Relaxed structures: Fm-3m BaF2(111) on P42/nmc ZrO2(101)

3 cells of BaF2(111) on 2 of ZrO2(101), with [11-2] along [010]; the film is strained by −3.1% and −4.6% in the plane and +3.6% along its normal. The learned potential PET-MAD placed the film on the substrate, for up to three pairs of terminations. DFT then relaxed up to 6 Å on each side of the interface, with the rest of the substrate held and the rest of the film rigid, and the same atoms of each slab alone.

The interface (18 Ba, 36 F, 56 O and 28 Zr atoms), relaxed in r2SCAN+rVV10:
138
Lattice="-7.1917 0 0 -3.5958 -6.3232 0 0 0 56" pbc="T T F"
O -5.413 -0.567 7.289
O -1.818 -0.567 7.289
O -7.19 -4.065 7.504
O -3.594 -4.065 7.504
Zr -8.994 -5.008 8.118
Zr -5.399 -5.008 8.118
Zr -7.173 -1.747 8.235
Zr -3.577 -1.747 8.235
O -5.387 -2.622 8.807
O -1.791 -2.622 8.807
O -7.2 -6.211 9.066
O -3.604 -6.211 9.066
O -8.995 -4.787 10.202
O -5.399 -4.787 10.202
O -7.187 -2.025 10.47
O -3.591 -2.025 10.47
Zr -7.19 -6.034 11.117
Zr -3.594 -6.034 11.117
Zr -5.392 -2.908 11.063
Zr -1.796 -2.908 11.063
O -5.393 -0.58 11.689
O -1.797 -0.58 11.689
O -7.193 -4.152 11.969
O -3.597 -4.152 11.969
O -5.394 -2.713 13.152
O -1.798 -2.713 13.152
O -7.192 -6.301 13.447
O -3.596 -6.301 13.447
Zr -7.192 -3.995 14.039
Zr -3.596 -3.995 14.039
Zr -5.394 -0.834 14.039
Zr -1.798 -0.834 14.039
O -8.99 -4.852 14.631
O -5.394 -4.852 14.631
O -7.192 -2.117 14.926
O -3.596 -2.117 14.926
O -5.394 -0.668 16.11
O -1.798 -0.668 16.11
O -7.192 -4.256 16.405
O -3.596 -4.256 16.405
Zr -8.99 -5.112 16.997
Zr -5.394 -5.112 16.997
Zr -7.192 -1.951 16.997
Zr -3.596 -1.951 16.997
O -5.394 -2.807 17.589
O -1.798 -2.807 17.589
O -7.192 -0.072 17.884
O -3.596 -0.072 17.884
O -8.99 -4.946 19.068
O -5.394 -4.946 19.068
O -7.192 -2.211 19.363
O -3.596 -2.211 19.363
Zr -7.192 -6.229 19.955
Zr -3.596 -6.229 19.955
Zr -5.394 -3.067 19.955
Zr -1.798 -3.067 19.955
O -5.394 -0.762 20.547
O -1.798 -0.762 20.547
O -7.192 -4.35 20.842
O -3.596 -4.35 20.842
O -5.427 -2.933 22.012
O -8.797 -2.835 22.014
O -3.677 -0.127 22.281
O -7.181 -0.203 22.425
Zr -7.226 -4.162 22.876
Zr -1.913 -0.986 22.875
Zr -3.723 -4.263 22.956
Zr -5.394 -1.087 22.964
O -5.495 -5.127 23.454
O -9.022 -4.853 23.654
O -3.576 -2.347 23.654
O -6.864 -2.452 24.048
O -1.796 -0.995 24.907
O -4.905 -0.646 24.926
O -3.832 -4.423 25.27
Zr -9.187 -5.242 25.848
O -7.077 -4.59 25.811
Zr -3.637 -2.131 25.769
Zr -5.368 -5.689 26.096
Zr -7.201 -2.391 26.068
O -1.935 -3.169 26.367
O -7.046 -0.376 26.561
O -5.293 -2.608 26.826
O -2.95 -0.691 27.211
F -8.853 -5.281 27.924
F -4.621 -4.966 28.084
F -7.652 -2.653 28.349
Ba -3.044 -2.778 29.104
Ba -6.707 -0.557 29.327
Ba -6.767 -4.837 29.402
F -5.414 -2.687 30.239
F -1.963 -0.669 30.274
F -9.179 -4.756 30.448
F -6.689 -4.814 32.03
F -3.102 -2.691 32.007
F -6.702 -0.607 32.022
Ba -5.491 -2.7 32.995
Ba -1.919 -0.616 33.012
Ba -9.121 -4.799 33.052
F -4.325 -4.812 34.01
F -7.921 -2.705 34.01
F -4.325 -0.597 34.01
F -9.098 -4.811 35.733
F -5.502 -2.704 35.733
F -1.906 -0.596 35.733
Ba -4.314 -4.812 36.713
Ba -7.91 -2.704 36.713
Ba -4.314 -0.596 36.713
F -6.723 -4.812 37.692
F -3.127 -2.705 37.692
F -6.723 -0.597 37.692
F -4.304 -4.811 39.415
F -7.899 -2.704 39.415
F -4.304 -0.596 39.415
Ba -6.712 -4.812 40.395
Ba -3.116 -2.704 40.395
Ba -6.712 -0.596 40.395
F -9.12 -4.812 41.374
F -5.524 -2.705 41.374
F -1.928 -0.597 41.374
F -6.701 -4.811 43.097
F -3.105 -2.704 43.097
F -6.701 -0.596 43.097
Ba -9.114 -4.812 44.087
Ba -5.518 -2.705 44.087
Ba -1.922 -0.597 44.087
F -4.331 -4.811 45.079
F -7.927 -2.703 45.079
F -4.331 -0.596 45.079
F -9.107 -4.813 46.768
F -5.511 -2.705 46.768
F -1.915 -0.598 46.768
Ba -4.324 -4.814 47.767
Ba -7.92 -2.706 47.767
Ba -4.324 -0.598 47.767
F -6.731 -4.811 48.71
F -3.136 -2.703 48.71
F -6.731 -0.596 48.71

The strained slab of Fm-3m BaF2(111) alone (18 Ba and 36 F atoms), relaxed in r2SCAN+rVV10:
54
Lattice="-7.1917 0 0 -3.5958 -6.3232 0 0 0 33.6" pbc="T T F"
F -4.299 -4.811 6.642
F -7.895 -2.704 6.642
F -4.299 -0.596 6.642
Ba -6.709 -4.812 7.585
Ba -3.113 -2.704 7.585
Ba -6.709 -0.597 7.585
F -9.117 -4.812 8.583
F -5.521 -2.704 8.583
F -1.925 -0.597 8.583
F -6.699 -4.809 10.275
F -3.103 -2.701 10.275
F -6.699 -0.594 10.275
Ba -9.109 -4.81 11.269
Ba -5.513 -2.702 11.269
Ba -1.918 -0.594 11.269
F -4.328 -4.809 12.258
F -7.924 -2.702 12.258
F -4.328 -0.594 12.258
F -9.101 -4.809 13.98
F -5.505 -2.701 13.98
F -1.909 -0.593 13.98
Ba -4.317 -4.809 14.961
Ba -7.913 -2.701 14.961
Ba -4.317 -0.594 14.961
F -6.725 -4.809 15.94
F -3.129 -2.702 15.94
F -6.725 -0.594 15.94
F -4.306 -4.809 17.663
F -7.902 -2.701 17.663
F -4.306 -0.593 17.663
Ba -6.714 -4.809 18.643
Ba -3.118 -2.701 18.643
Ba -6.714 -0.594 18.643
F -9.122 -4.809 19.622
F -5.527 -2.702 19.622
F -1.931 -0.594 19.622
F -6.703 -4.809 21.345
F -3.108 -2.701 21.345
F -6.703 -0.593 21.345
Ba -9.117 -4.81 22.334
Ba -5.521 -2.702 22.334
Ba -1.925 -0.594 22.334
F -4.334 -4.808 23.327
F -7.93 -2.7 23.327
F -4.334 -0.593 23.327
F -9.109 -4.81 25.016
F -5.513 -2.702 25.016
F -1.917 -0.595 25.016
Ba -4.327 -4.811 26.014
Ba -7.922 -2.703 26.014
Ba -4.327 -0.595 26.014
F -6.734 -4.808 26.958
F -3.138 -2.7 26.958
F -6.734 -0.593 26.958
